Relaxed structures from a DFT study of interstitial H in amorphous In-Ga-Zn oxide (In:Ga:Zn = 1:3:2)

They can include metastable forms and reference structures, such as a clean host or a free molecule. Learned potentials proposed many of the starting structures, and made any amorphous part.

A periodic cell (Ga36HIn12O96Zn24, charge +1), relaxed in r2SCAN:
169
Lattice="12.9295 0 0 0 12.9295 0 0 0 12.9295" pbc="T T T"
Ga 4.095 6.593 0.012
O 10.295 4.736 0.103
O 1.794 11.507 0.131
O 6.815 1.935 0.514
O 2.122 2.061 0.523
O 0.295 6.398 0.602
Ga 3.915 1.983 0.654
O 5.476 7.621 0.676
O 4.679 10.493 0.75
In 8.506 3.36 0.892
O 5.909 5.099 0.874
In 11.168 6.399 0.935
O 4.279 0.191 0.952
Ga 7.135 6.501 1.209
O 3.147 5.671 1.312
Ga 11.048 9.834 1.508
O 1.541 8.809 1.578
O 0.198 0.754 1.663
Ga 1.368 10.663 1.724
O 7.247 12.189 1.709
O 10.339 12.531 1.69
Zn 1.29 5.347 1.952
Ga 6.9 1.075 2.126
Ga 4.58 4.804 2.098
O 8.222 5.007 2.141
O 9.285 10.008 2.144
O 12.467 10.878 2.087
Ga 1.328 2.095 2.181
O 4.322 2.999 2.152
O 10.865 8.061 2.208
In 4.994 11.703 2.499
Ga 8.878 11.728 2.483
O 8.44 1.985 2.595
O 0.611 3.685 2.637
O 7.39 7.729 2.59
Ga 11.924 12.765 2.644
O 11.104 5.312 2.785
O 2.68 11.441 2.821
Ga 9.05 8.381 3.119
Ga 2.203 8.056 3.196
O 3.945 8.474 3.433
O 5.647 0.728 3.465
Zn 11.831 3.514 3.462
Zn 5.638 7.664 3.515
Ga 9.303 5.104 3.597
O 5.116 5.704 3.567
O 2.28 1.408 3.672
O 11.204 1.432 3.728
O 1.508 6.421 3.693
Zn 4.077 2.048 3.837
Ga 1.865 12.573 4.032
Ga 9.379 1.421 4.104
Zn 11.536 6.708 4.185
O 9.078 12.424 4.162
O 9.47 6.847 4.271
O 1.596 9.374 4.348
O 5.455 10.742 4.255
O 0.011 12.511 4.277
O 10.091 3.73 4.64
O 8.939 9.426 4.714
In 3.595 9.977 4.943
In 5.769 4.661 5.149
Zn 6.971 9.883 5.135
O 7.841 4.904 5.259
O 12.447 5.345 5.317
O 6.446 7.979 5.341
Zn 6.226 1.17 5.352
O 8.071 1.791 5.379
O 4.941 2.787 5.394
Ga 1.334 5.738 5.426
Ga 12.111 0.81 5.468
O 2.74 11.94 5.53
Zn 7.997 6.888 5.606
O 11.66 8.031 5.721
Zn 0.405 9.015 5.71
O 12.419 2.659 5.808
Ga 9.433 11.712 5.876
Ga 11.245 4.067 6.123
Ga 10.029 8.83 6.09
O 10.509 0.281 6.247
Ga 8.281 3.366 6.279
O 2.183 4.338 6.25
O 7.703 11.226 6.359
O 1.224 7.197 6.699
O 3.848 8.922 6.7
O 0.531 0.529 6.846
O 5.039 5.595 6.818
O 10.471 10.463 6.793
Zn 5.205 7.602 6.852
Ga 1.519 11.897 6.929
In 1.23 2.573 6.953
O 9.102 7.583 7.087
O 0.527 10.371 7.081
O 5.895 0.521 7.157
Zn 3.903 3.943 7.215
O 9.817 3.078 7.291
O 7.019 3.543 7.604
O 11.13 5.176 7.593
In 12.308 6.798 7.602
Zn 4.006 0.485 7.693
Zn 9.899 1.211 7.83
Zn 2.493 8.224 7.846
Ga 7.025 12.089 7.8
O 3.045 2.207 7.876
O 2.759 12.066 8.27
Zn 6.324 5.261 8.404
O 6.381 7.492 8.44
In 11.863 10.397 8.433
O 8.561 12.81 8.517
H 12.087 3.158 8.564
Zn 6.241 2.13 8.652
Zn 9.694 4.521 8.658
Ga 8.235 7.49 8.684
O 0.091 3.031 8.788
O 11.807 8.336 8.898
O 6.077 11.078 9.03
O 4.796 4.098 9.102
O 3.353 6.989 9.236
O 8.319 5.738 9.326
O 2.32 9.39 9.477
O 4.775 0.92 9.556
O 10.761 0.917 9.56
Zn 6.375 9.177 9.659
O 12.885 6.029 9.796
Ga 2.12 11.198 9.773
O 0.301 11.522 9.78
Ga 3.685 5.345 9.922
O 8.289 8.759 9.979
O 10.596 10.855 9.986
Ga 9.591 12.374 10.013
In 12.722 0.755 10.144
In 3.201 2.236 10.142
O 2.297 4.152 10.205
Ga 0.479 4.333 10.23
Ga 5.107 12.117 10.179
O 7.2 1.826 10.301
O 10.121 3.898 10.43
Ga 3.39 8.346 10.516
Ga 12.139 7.572 10.574
O 1.721 0.932 10.775
Zn 8.799 2.516 10.902
O 5.031 9.016 11.025
O 3.535 11.541 10.951
In 9.038 5.633 11.392
O 12.787 3.205 11.523
O 4.62 5.632 11.464
Zn 12.033 10.817 11.476
O 10.627 7.151 11.575
O 0.14 8.774 11.623
O 8.95 12.601 11.698
Ga 6.205 1.403 11.762
O 5.933 12.52 11.769
O 4.64 2.509 11.914
O 7.74 4.056 11.934
In 9.113 8.832 11.902
Ga 11.107 3.447 11.999
Zn 5.843 4.266 12.016
O 12.169 12.777 11.997
O 2.785 7.67 12.139
O 7.388 9.851 12.538
O 9.912 2.165 12.615
Zn 7.517 11.737 12.616
O 10.718 9.934 12.659
Zn 10.456 0.269 12.806
Zn 1.018 0.451 12.761
O 8.296 7.013 12.788
Ga 5.693 9.229 12.776
Ga 3.613 11.726 12.799
Ga 1.123 7.931 12.917

A periodic cell (Ga36HIn12O96Zn24, charge +1), relaxed in HSE06:
169
Lattice="12.9295 0 0 0 12.9295 0 0 0 12.9295" pbc="T T T"
O 10.279 4.774 0.12
O 1.785 11.507 0.156
O 6.815 1.946 0.513
O 2.116 2.01 0.536
O 0.302 6.449 0.604
O 5.484 7.63 0.647
Ga 3.903 1.966 0.65
O 4.682 10.496 0.74
O 5.903 5.125 0.845
O 4.285 0.178 0.942
In 8.521 3.357 0.902
In 11.177 6.464 0.888
Ga 7.141 6.506 1.191
O 3.176 5.66 1.272
Ga 11.002 9.884 1.503
O 1.575 8.818 1.585
O 0.145 0.762 1.669
Ga 1.356 10.663 1.747
O 7.238 12.201 1.701
O 10.339 12.492 1.701
Zn 1.328 5.361 1.892
Ga 6.89 1.081 2.12
O 4.332 2.997 2.128
Ga 4.593 4.795 2.072
O 8.202 4.992 2.14
O 9.243 10.033 2.147
O 12.455 10.87 2.1
Ga 1.3 2.075 2.178
O 10.825 8.106 2.175
In 4.994 11.702 2.489
Ga 8.856 11.749 2.504
O 8.439 1.969 2.588
O 0.666 3.702 2.597
O 7.391 7.727 2.568
O 11.08 5.428 2.736
Ga 11.912 12.763 2.689
O 2.682 11.438 2.828
Ga 9.04 8.395 3.102
Ga 2.218 8.049 3.205
O 3.952 8.472 3.446
O 5.645 0.733 3.46
Zn 11.971 3.837 3.528
O 5.142 5.69 3.532
Zn 5.643 7.657 3.504
O 2.282 1.397 3.649
Ga 9.307 5.119 3.569
O 1.554 6.403 3.685
O 11.176 1.296 3.811
Zn 4.075 2.05 3.814
Ga 1.881 12.571 4.042
Ga 9.368 1.424 4.105
Zn 11.505 6.752 4.184
O 5.445 10.745 4.239
O 9 12.424 4.191
O 9.449 6.855 4.261
O 0.046 12.489 4.302
O 1.608 9.352 4.362
O 10.141 3.742 4.563
O 8.942 9.422 4.709
In 3.6 9.973 4.94
In 5.774 4.66 5.114
O 12.441 5.231 5.143
Zn 6.97 9.9 5.137
O 7.839 4.899 5.258
O 6.453 7.987 5.327
Zn 6.227 1.186 5.354
O 8.072 1.829 5.383
O 4.932 2.805 5.375
Ga 1.307 5.697 5.397
Ga 12.09 0.768 5.491
O 2.741 11.924 5.54
Zn 7.997 6.888 5.602
O 11.664 8 5.732
Zn 0.394 9.01 5.705
O 12.382 2.608 5.898
Ga 9.418 11.692 5.885
Ga 11.225 4.029 6.108
Ga 10.027 8.807 6.075
O 10.507 0.221 6.303
Ga 8.25 3.387 6.311
O 2.107 4.298 6.263
O 7.701 11.208 6.402
O 4.964 5.592 6.732
O 1.201 7.141 6.686
O 3.852 8.906 6.686
Zn 5.218 7.594 6.818
O 10.471 10.431 6.777
O 0.51 0.496 6.893
Ga 1.514 11.879 6.929
In 1.171 2.555 7.035
O 9.093 7.585 7.081
O 0.515 10.356 7.081
O 5.884 0.531 7.157
Zn 3.859 3.915 7.152
O 9.804 3.114 7.283
O 11.208 5.181 7.538
O 7 3.594 7.619
Zn 3.995 0.477 7.697
In 12.348 6.807 7.686
Zn 9.892 1.224 7.823
Zn 2.519 8.161 7.819
Ga 7.016 12.116 7.813
O 3.007 2.186 7.886
Zn 6.238 5.304 8.321
O 2.759 12.037 8.268
O 6.412 7.381 8.418
In 11.845 10.383 8.411
O 8.538 12.843 8.543
Zn 6.187 2.213 8.701
H 12.074 3.128 8.69
Zn 9.814 4.548 8.685
Ga 8.263 7.472 8.693
O 0.083 3.046 8.886
O 11.798 8.344 8.93
O 4.78 4.082 9.041
O 6.064 11.095 9.034
O 3.368 6.946 9.219
O 8.497 5.784 9.38
O 10.79 0.903 9.534
O 2.34 9.335 9.458
O 4.744 0.927 9.564
Zn 6.405 9.202 9.672
Ga 2.146 11.129 9.749
O 12.905 6.066 9.805
O 0.328 11.452 9.766
Ga 3.697 5.307 9.912
O 8.292 8.772 9.958
O 10.613 10.887 9.96
Ga 9.595 12.394 10.009
In 12.723 0.601 10.089
In 3.153 2.209 10.143
O 2.309 4.138 10.208
Ga 5.092 12.129 10.185
O 7.181 1.881 10.323
Ga 0.5 4.372 10.292
O 10.17 3.857 10.447
Ga 3.411 8.299 10.494
Ga 12.15 7.593 10.608
O 1.657 0.957 10.778
Zn 8.804 2.526 10.937
O 5.037 8.992 11
O 3.524 11.535 10.955
O 4.649 5.621 11.43
In 9.068 5.626 11.416
Zn 12.019 10.781 11.479
O 10.652 7.167 11.617
O 0.152 8.796 11.645
O 12.848 3.456 11.723
O 8.96 12.629 11.692
Ga 6.195 1.411 11.769
O 5.942 12.533 11.752
O 4.623 2.5 11.914
In 9.086 8.827 11.899
Ga 11.127 3.482 12.045
O 7.765 4.063 11.954
Zn 5.861 4.25 12.015
O 12.157 12.744 11.976
O 2.801 7.651 12.122
O 7.371 9.866 12.487
O 9.945 2.185 12.648
Zn 7.524 11.752 12.607
O 10.677 9.931 12.651
Zn 10.464 0.276 12.826
Zn 0.98 0.441 12.768
O 8.286 7.022 12.762
Ga 5.685 9.236 12.756
Ga 3.592 11.715 12.808
Ga 4.13 6.577 12.912
Ga 1.159 7.957 12.923

A periodic cell (Ga36HIn12O96Zn24, charge -1), relaxed in r2SCAN:
169
Lattice="12.9295 0 0 0 12.9295 0 0 0 12.9295" pbc="T T T"
Ga 4.11 6.559 0.051
O 1.789 11.44 0.123
Ga 1.121 7.698 0.154
O 6.861 1.828 0.407
O 2.151 2.047 0.597
Ga 3.951 1.935 0.691
O 5.528 7.561 0.666
O 4.678 10.432 0.789
O 4.295 0.13 0.914
In 8.335 3.358 0.902
O 6.169 4.971 0.917
O 0.527 6.194 0.998
Ga 7.248 6.519 1.162
O 3.329 5.533 1.348
In 11.435 6.117 1.388
Ga 11.038 9.736 1.409
O 1.532 8.763 1.648
O 10.332 12.55 1.649
O 0.29 0.578 1.698
Ga 1.342 10.62 1.728
O 7.265 12.165 1.68
O 8.625 5.114 1.977
O 12.429 10.799 2.049
Ga 6.79 1.052 2.091
O 4.708 2.822 2.117
Ga 4.77 4.669 2.111
O 10.814 7.981 2.093
Ga 1.259 2.033 2.216
O 9.348 10 2.167
Zn 1.602 5.105 2.312
In 4.986 11.683 2.533
Ga 8.893 11.722 2.463
O 8.314 1.993 2.567
O 0.421 3.572 2.585
O 7.445 7.714 2.57
Ga 11.912 12.68 2.643
O 2.666 11.41 2.818
Ga 9.118 8.333 3.108
O 11.211 5.181 3.211
Ga 2.141 8.03 3.279
O 5.668 0.579 3.461
H 2.958 4.164 3.483
O 5.412 5.648 3.498
Zn 5.665 7.638 3.482
O 3.909 8.341 3.528
O 11.187 1.29 3.716
O 2.225 1.423 3.731
Ga 9.277 5.008 3.69
Zn 11.849 3.341 3.796
Zn 3.653 2.732 3.924
O 1.47 6.415 3.872
Ga 1.888 12.563 4.034
Ga 9.328 1.505 4.063
O 9.09 12.434 4.136
O 5.442 10.627 4.242
O 9.488 6.806 4.309
O 0.029 12.432 4.284
O 1.578 9.374 4.416
O 9.822 3.422 4.554
Zn 11.486 6.487 4.644
O 8.947 9.395 4.699
In 3.591 9.933 4.972
Zn 6.994 9.847 5.119
Zn 6.13 1.2 5.248
In 5.816 4.664 5.194
O 7.878 4.923 5.233
O 6.433 7.957 5.323
Ga 12.103 0.764 5.433
O 8.018 1.692 5.427
O 4.908 2.821 5.421
O 2.77 11.931 5.54
O 12.418 2.666 5.643
Ga 1.45 5.8 5.625
Zn 8.008 6.9 5.63
O 12.582 5.326 5.831
O 11.639 8.052 5.816
Zn 0.416 9.012 5.816
Ga 9.423 11.744 5.842
Ga 8.485 3.329 6.139
Ga 9.993 8.862 6.131
O 10.55 0.24 6.302
O 2.335 4.336 6.251
O 7.7 11.223 6.336
O 0.553 0.567 6.798
In 1.303 2.57 6.821
O 1.246 7.276 6.818
Zn 5.188 7.617 6.835
O 3.822 8.942 6.766
O 10.45 10.498 6.794
Ga 11.606 3.939 6.863
O 5.109 5.598 6.862
Ga 1.534 11.932 6.92
O 5.874 0.564 7.127
O 8.974 7.712 7.128
O 0.505 10.45 7.102
O 9.938 3.038 7.321
Zn 3.978 3.895 7.253
O 10.698 5.449 7.507
O 7.241 3.557 7.582
Zn 4.009 0.475 7.713
In 12.244 6.792 7.657
Ga 6.982 12.097 7.743
Zn 9.914 1.193 7.844
O 3.049 2.176 7.876
Zn 2.471 8.302 7.96
O 12.888 3.439 8.213
O 2.719 12.086 8.315
Zn 6.357 5.218 8.431
O 6.266 7.635 8.441
In 11.832 10.475 8.444
Zn 6.415 2.063 8.516
O 8.465 12.872 8.524
Zn 9.405 4.56 8.591
Ga 8.118 7.599 8.736
O 12.057 8.461 8.88
O 5.931 11.124 8.916
O 4.795 4.119 9.115
O 8.078 5.812 9.329
O 3.281 7.014 9.345
O 4.789 0.945 9.57
O 10.704 0.936 9.598
Zn 6.177 9.254 9.576
O 2.255 9.438 9.599
O 12.774 6.009 9.696
Ga 0.405 4.279 9.817
Ga 2.038 11.266 9.836
Ga 3.654 5.345 9.939
O 8.101 9.012 9.876
O 0.212 11.573 9.874
O 10.485 10.917 9.956
Ga 9.493 12.444 10.02
In 3.199 2.245 10.136
O 2.233 4.144 10.099
In 12.658 0.914 10.234
Ga 5.047 12.125 10.152
O 7.195 1.906 10.265
O 10.031 3.969 10.339
Ga 12.048 7.556 10.521
Ga 3.314 8.366 10.626
O 1.717 0.914 10.772
O 10.246 7.371 10.778
Zn 8.785 2.582 10.914
O 3.5 11.57 10.972
O 12.677 3.038 11.052
O 4.967 9.048 11.078
In 9.085 5.717 11.347
O 4.589 5.568 11.505
Zn 11.826 11.056 11.47
Ga 6.162 1.382 11.665
In 9.063 8.903 11.724
O 5.962 12.49 11.693
O 8.931 12.722 11.727
Ga 11.146 3.577 11.824
O 4.621 2.499 11.916
O 7.796 4.11 11.916
O 12.921 8.378 11.868
Zn 5.883 4.265 12.001
O 12.123 12.926 12.062
O 2.781 7.632 12.248
O 7.397 9.879 12.572
O 10.69 9.951 12.571
Zn 7.523 11.77 12.634
O 9.964 2.391 12.66
O 10.759 5.126 12.687
O 8.267 7.09 12.671
Zn 1.065 0.401 12.777
Ga 5.727 9.203 12.793
Ga 3.616 11.652 12.819
Zn 10.399 0.468 12.857

A periodic cell (Ga36HIn12O96Zn24, charge -1), relaxed in r2SCAN:
169
Lattice="12.9295 0 0 0 12.9295 0 0 0 12.9295" pbc="T T T"
Ga 1.053 7.836 0.001
O 1.756 11.463 0.133
O 6.802 1.949 0.495
O 2.061 2.091 0.516
Ga 3.855 1.999 0.706
O 0.301 6.318 0.727
O 5.421 7.539 0.692
O 4.651 10.49 0.813
In 8.543 3.344 0.855
O 6.017 5.007 0.934
O 4.209 0.198 0.982
Ga 7.186 6.47 1.188
O 3.178 5.576 1.3
In 11.234 6.183 1.292
O 1.498 8.796 1.541
Ga 10.972 9.783 1.478
O 0.215 0.654 1.684
Ga 1.3 10.641 1.724
O 7.203 12.196 1.738
O 10.3 12.501 1.652
O 8.504 5.093 1.998
Zn 1.351 5.269 2.036
Ga 6.866 1.093 2.114
Ga 4.638 4.785 2.117
O 10.731 8.007 2.13
O 9.228 9.985 2.132
O 12.398 10.815 2.091
Ga 1.264 2.065 2.185
O 4.308 2.988 2.211
O 8.415 1.981 2.538
O 7.385 7.703 2.549
In 4.958 11.748 2.518
Ga 8.855 11.711 2.487
Ga 11.879 12.702 2.647
O 0.557 3.642 2.688
O 2.634 11.398 2.816
O 11.165 5.215 3.141
Ga 2.169 8.099 3.156
Ga 9.036 8.319 3.155
O 3.915 8.499 3.399
O 5.634 0.785 3.489
Zn 5.622 7.682 3.479
O 2.293 1.346 3.597
O 5.152 5.711 3.571
O 11.191 1.272 3.708
Ga 9.194 5 3.704
O 1.487 6.473 3.673
Zn 11.868 3.407 3.804
Zn 4.05 2.036 3.912
Ga 1.83 12.541 4.023
Ga 9.372 1.509 4.069
O 9.065 12.428 4.143
O 1.549 9.376 4.341
O 5.411 10.833 4.275
O 12.926 12.427 4.292
O 9.382 6.791 4.365
O 9.864 3.429 4.534
Zn 11.424 6.441 4.633
O 8.977 9.467 4.677
In 3.563 9.999 4.913
O 7.794 4.772 5.101
Zn 6.987 9.971 5.071
In 5.674 4.727 5.247
O 6.438 8.149 5.216
H 2.828 4.184 5.308
Zn 6.252 1.16 5.375
O 8.09 1.663 5.446
Ga 12.061 0.737 5.462
O 4.917 2.801 5.518
Ga 1.496 6.024 5.471
O 2.706 11.944 5.535
O 12.371 2.626 5.607
O 12.732 5.316 5.733
Zn 7.781 6.789 5.724
Zn 0.339 9.061 5.708
O 3.035 4.976 5.844
O 11.616 8.017 5.771
Ga 9.431 11.688 5.825
Ga 8.52 3.327 6.128
Ga 9.943 8.785 6.103
O 10.516 0.196 6.321
O 7.695 11.255 6.353
In 1.406 2.411 6.641
O 3.823 8.987 6.677
Ga 11.71 3.909 6.834
O 6.018 6.01 6.77
O 1.258 7.366 6.757
O 10.428 10.427 6.778
O 0.432 0.492 6.894
Zn 5.341 7.877 6.878
Ga 1.495 11.911 6.941
O 8.912 7.663 7.099
O 0.503 10.39 7.086
O 5.867 0.519 7.191
O 10 3.047 7.311
Zn 3.979 3.505 7.253
O 10.789 5.443 7.396
O 7.345 3.425 7.641
In 12.311 6.795 7.614
Zn 4.006 0.448 7.828
Zn 9.91 1.2 7.849
Ga 7.008 12.067 7.804
Zn 2.507 8.375 7.9
O 2.97 2.09 8.114
O 0.127 3.498 8.103
O 2.724 12.033 8.303
Zn 6.532 5.091 8.396
In 11.811 10.447 8.403
O 6.294 8.005 8.518
Zn 6.497 1.953 8.572
Zn 9.516 4.604 8.552
O 8.46 12.899 8.567
Ga 8.082 7.661 8.722
O 4.806 4.269 8.838
O 11.867 8.41 8.844
O 6.028 11.168 9.07
O 8.153 5.858 9.313
O 3.319 7.035 9.26
O 10.652 0.972 9.646
O 2.292 9.443 9.559
O 4.8 0.954 9.659
O 12.823 6.032 9.67
Ga 0.467 4.278 9.755
Ga 3.684 5.358 9.838
Zn 6.356 9.379 9.848
Ga 2.056 11.256 9.842
O 0.23 11.53 9.822
O 8.285 8.946 10
O 10.54 10.929 9.951
Ga 9.503 12.412 10.043
O 2.283 4.162 10.143
In 12.631 0.806 10.202
Ga 5.071 12.155 10.249
O 7.183 1.891 10.349
In 3.112 2.189 10.274
O 10.039 3.996 10.326
Ga 12.079 7.581 10.495
Ga 3.356 8.361 10.562
O 1.668 0.818 10.827
Zn 8.823 2.545 10.854
O 12.688 3.031 10.972
O 3.5 11.57 11
O 4.952 9.065 11.144
O 10.454 7.245 11.247
In 9.054 5.681 11.349
O 4.604 5.552 11.435
Zn 11.941 10.864 11.448
O 0.084 8.665 11.644
O 8.882 12.624 11.739
Ga 6.152 1.413 11.76
Ga 11.159 3.505 11.782
O 5.905 12.527 11.839
O 7.785 4.085 11.938
In 9.085 8.83 11.896
O 4.591 2.527 11.966
Zn 5.886 4.27 12.043
O 12.109 12.795 12.03
O 2.724 7.592 12.144
O 9.983 2.243 12.542
O 7.336 9.834 12.592
O 10.687 9.949 12.63
O 8.192 7.025 12.687
Zn 7.48 11.716 12.665
Zn 10.401 0.319 12.814
Zn 0.988 0.392 12.775
Ga 3.578 11.7 12.844
O 10.519 4.812 12.9
Ga 4.048 6.534 12.903
Ga 5.655 9.189 12.873

A periodic cell (Ga36HIn12O96Zn24, charge -1), relaxed in HSE06:
169
Lattice="12.9295 0 0 0 12.9295 0 0 0 12.9295" pbc="T T T"
Ga 1.061 7.788 0.037
O 1.727 11.467 0.162
O 6.752 1.905 0.455
O 2.068 2.068 0.54
Ga 3.855 1.98 0.734
O 5.455 7.533 0.661
O 0.339 6.291 0.804
O 4.644 10.471 0.821
In 8.42 3.328 0.882
O 4.213 0.174 0.981
O 6.077 4.984 0.961
Ga 7.216 6.486 1.154
O 3.221 5.559 1.306
In 11.272 6.157 1.332
Ga 10.958 9.764 1.448
O 1.488 8.785 1.563
O 10.279 12.514 1.649
O 0.164 0.679 1.669
Ga 1.273 10.622 1.735
O 7.197 12.175 1.736
O 8.584 5.095 1.951
Ga 6.812 1.056 2.085
Ga 4.675 4.77 2.114
Zn 1.397 5.246 2.086
O 10.719 7.993 2.094
O 9.242 9.985 2.144
O 12.371 10.805 2.076
Ga 1.255 2.043 2.193
O 4.332 2.978 2.223
O 8.345 1.96 2.533
O 7.403 7.681 2.544
In 4.934 11.721 2.526
Ga 8.849 11.706 2.483
Ga 11.864 12.698 2.64
O 0.57 3.621 2.7
O 2.618 11.378 2.808
Ga 9.046 8.316 3.148
O 11.184 5.212 3.165
Ga 2.171 8.102 3.174
O 3.919 8.492 3.411
O 5.612 0.76 3.491
Zn 5.629 7.668 3.48
O 2.306 1.302 3.564
O 5.172 5.695 3.568
O 11.163 1.247 3.712
Ga 9.207 5.007 3.679
O 1.516 6.473 3.699
Zn 11.873 3.39 3.807
Zn 4.031 2.042 3.938
Ga 9.345 1.493 4.042
Ga 1.831 12.514 4.027
O 9.037 12.415 4.143
O 5.394 10.823 4.277
O 12.926 12.434 4.265
O 9.397 6.79 4.356
O 1.558 9.364 4.367
O 9.846 3.413 4.476
Zn 11.433 6.429 4.666
O 8.979 9.463 4.678
In 3.567 9.973 4.934
O 7.805 4.767 5.06
Zn 6.989 9.982 5.077
In 5.691 4.719 5.233
O 6.449 8.158 5.207
Zn 6.255 1.172 5.377
O 8.097 1.669 5.449
H 2.816 4.187 5.418
Ga 12.072 0.739 5.45
O 4.955 2.81 5.523
Ga 1.518 6.031 5.494
O 2.704 11.909 5.529
O 12.373 2.62 5.593
Zn 7.792 6.789 5.716
Zn 0.349 9.07 5.746
O 3.075 5.024 5.848
O 12.756 5.322 5.752
O 11.619 8.019 5.78
Ga 9.434 11.67 5.814
Ga 8.577 3.342 6.077
Ga 9.946 8.78 6.101
O 10.541 0.155 6.31
O 7.696 11.267 6.374
In 1.466 2.414 6.581
O 6.053 5.999 6.73
O 3.825 8.958 6.684
O 0.47 0.509 6.849
Ga 11.756 3.901 6.845
O 1.251 7.37 6.772
O 10.416 10.415 6.785
Zn 5.358 7.861 6.858
Ga 1.514 11.928 6.947
O 8.914 7.666 7.098
O 0.483 10.437 7.089
O 5.889 0.565 7.242
O 10.053 3.034 7.253
Zn 3.965 3.506 7.282
O 10.808 5.423 7.404
In 12.306 6.79 7.618
O 7.481 3.494 7.651
Zn 9.961 1.201 7.805
Ga 6.997 12.069 7.819
Zn 4.033 0.486 7.941
Zn 2.521 8.341 7.923
O 0.169 3.485 8.092
O 2.984 2.101 8.185
O 2.725 12.04 8.325
Zn 6.536 5.126 8.39
In 11.803 10.448 8.404
Zn 6.755 1.924 8.501
Zn 9.487 4.573 8.522
O 6.293 7.951 8.509
O 8.403 0.063 8.584
Ga 8.095 7.666 8.726
O 4.808 4.332 8.817
O 11.941 8.425 8.831
O 5.986 11.166 9.049
O 8.155 5.875 9.315
O 3.299 7.035 9.308
O 10.693 0.953 9.585
O 2.28 9.437 9.569
Ga 0.479 4.271 9.737
O 12.812 6.013 9.653
O 4.746 0.898 9.809
Zn 6.311 9.356 9.797
Ga 2.026 11.242 9.842
O 0.206 11.536 9.838
Ga 3.685 5.357 9.859
O 10.499 10.964 9.909
O 8.242 9.002 9.957
Ga 9.499 12.468 10.024
In 12.629 0.831 10.209
O 2.285 4.165 10.173
In 3.08 2.186 10.316
O 9.99 3.969 10.31
Ga 5.025 12.078 10.285
O 7.119 1.977 10.354
Ga 12.071 7.562 10.476
Ga 3.334 8.37 10.592
O 1.637 0.829 10.852
Zn 8.748 2.598 10.94
O 12.659 3.035 10.941
O 10.359 7.311 11.024
O 3.454 11.514 11.036
O 4.944 9.074 11.139
In 9.074 5.699 11.328
Zn 11.844 10.951 11.436
O 4.604 5.547 11.453
Ga 6.05 1.377 11.686
O 0.061 8.551 11.689
O 8.887 12.685 11.72
Ga 11.142 3.544 11.752
In 9.066 8.841 11.83
O 5.915 12.485 11.83
O 4.553 2.539 11.992
O 7.785 4.13 11.969
O 12.063 12.85 12.024
Zn 5.872 4.253 12.06
O 2.74 7.607 12.184
O 9.963 2.335 12.6
O 7.348 9.842 12.59
O 10.668 9.935 12.602
O 8.218 7.043 12.66
Zn 7.503 11.729 12.65
Zn 0.962 0.39 12.785
Zn 10.373 0.403 12.839
O 10.645 4.973 12.757
Ga 4.06 6.537 12.912
Ga 5.668 9.197 12.86
Ga 3.544 11.67 12.874
